Relaxed structures: Fm-3m CoSi2(111) on R3m MoS2(0001)

3 cells of CoSi2(111) on 4 of MoS2(0001), with [11-2] along [1-210]; the film is strained by −2.2% and −2.2% in the plane and +2.0% along its normal. The learned potential PET-MAD placed the film on the substrate, for up to three pairs of terminations. DFT then relaxed up to 6 Å on each side of the interface, with the rest of the substrate held and the rest of the film rigid, and the same atoms of each slab alone.

The interface (12 Co, 16 Mo, 32 S and 24 Si atoms), relaxed in r2SCAN+rVV10:
84
Lattice="6.3551 0 0 -3.1776 5.5037 0 0 0 48" pbc="T T F"
S 1.587 0.926 6.797
S 4.764 0.926 6.797
S -0.002 3.678 6.797
S 3.175 3.678 6.797
Mo -0.002 0.008 8.352
Mo 3.175 0.008 8.352
Mo -1.591 2.76 8.352
Mo 1.586 2.76 8.352
S 1.587 0.927 9.906
S 4.764 0.927 9.906
S -0.002 3.679 9.906
S 3.176 3.679 9.906
S 0 0 12.941
S 3.178 0 12.941
S -1.589 2.752 12.941
S 1.589 2.752 12.941
Mo 0 1.835 14.495
Mo 3.178 1.835 14.495
Mo -1.589 4.586 14.495
Mo 1.589 4.586 14.495
S 0 0 16.05
S 3.178 0 16.05
S -1.589 2.752 16.05
S 1.589 2.752 16.05
S 0 1.835 19.143
S 3.178 1.835 19.143
S -1.589 4.586 19.143
S 1.589 4.586 19.143
Mo 1.589 0.917 20.698
Mo 4.766 0.917 20.698
Mo 0 3.669 20.698
Mo 3.178 3.669 20.698
S 0 1.835 22.253
S 3.178 1.835 22.253
S -1.589 4.586 22.253
S 1.589 4.586 22.253
S -0.001 3.665 25.231
S 1.599 0.922 25.258
S 4.755 0.916 25.26
S 3.18 3.653 25.259
Mo -1.558 2.768 26.809
Mo 1.556 2.767 26.809
Mo -3.175 5.498 26.789
Mo -0.002 5.461 26.808
S 1.559 0.933 28.365
S 4.765 0.878 28.36
S 3.207 3.682 28.365
S -0.001 3.664 28.463
Si 4.317 0.103 30.636
Si 1.108 1.712 30.629
Si 4.105 3.688 30.628
Co -0.003 3.665 30.75
Co 3.175 1.834 31.432
Co 3.177 5.501 31.484
Si -1.028 1.901 32.071
Si 2.033 3.66 32.068
Si -1.015 5.431 32.066
Si -0.003 3.664 33.587
Si 3.177 1.83 33.667
Si 3.175 5.499 33.695
Co -1.045 1.864 34.383
Co 2.074 3.661 34.381
Co -1.037 5.465 34.38
Si 4.247 0.015 35.237
Si 1.069 1.806 35.235
Si 4.208 3.663 35.235
Si -1.059 1.833 36.706
Si 2.119 3.667 36.706
Si -1.059 5.502 36.706
Co 1.057 1.832 37.525
Co 4.235 3.667 37.525
Co 1.057 5.501 37.525
Si 3.177 1.833 38.343
Si 0 3.667 38.343
Si 3.177 5.502 38.343
Si 1.06 1.834 39.821
Si -2.118 3.668 39.821
Si 1.06 5.503 39.821
Co 3.178 1.833 40.656
Co 0 3.667 40.656
Co 3.178 5.502 40.656
Si 2.117 0.001 41.312
Si -1.06 1.835 41.312
Si 2.118 3.67 41.312

The strained slab of Fm-3m CoSi2(111) alone (12 Co and 24 Si atoms), relaxed in r2SCAN+rVV10:
36
Lattice="6.3551 0 0 -3.1776 5.5037 0 0 0 24" pbc="T T F"
Si 1.051 1.819 6.56
Si 4.229 3.653 6.56
Si 1.051 5.488 6.56
Co 3.171 1.821 7.295
Co -0.006 3.656 7.295
Co 3.171 5.491 7.295
Si 5.29 1.823 8.132
Si 2.113 3.658 8.132
Si -1.065 5.492 8.132
Si 3.172 1.823 9.6
Si -0.005 3.658 9.6
Si 3.172 5.493 9.6
Co 5.289 1.82 10.436
Co 2.111 3.655 10.436
Co -1.066 5.489 10.436
Si 1.05 1.816 11.252
Si 4.227 3.651 11.252
Si 1.05 5.485 11.252
Si 5.293 1.827 12.737
Si 2.116 3.662 12.737
Si -1.062 5.496 12.737
Co 1.054 1.827 13.556
Co 4.232 3.661 13.556
Co 1.054 5.496 13.556
Si 3.174 1.827 14.374
Si -0.004 3.662 14.374
Si 3.174 5.496 14.374
Si 1.057 1.828 15.852
Si 4.234 3.663 15.852
Si 1.057 5.497 15.852
Co 3.174 1.827 16.687
Co -0.003 3.662 16.687
Co 3.174 5.496 16.687
Si 5.292 1.83 17.343
Si 2.114 3.664 17.343
Si -1.063 5.499 17.343
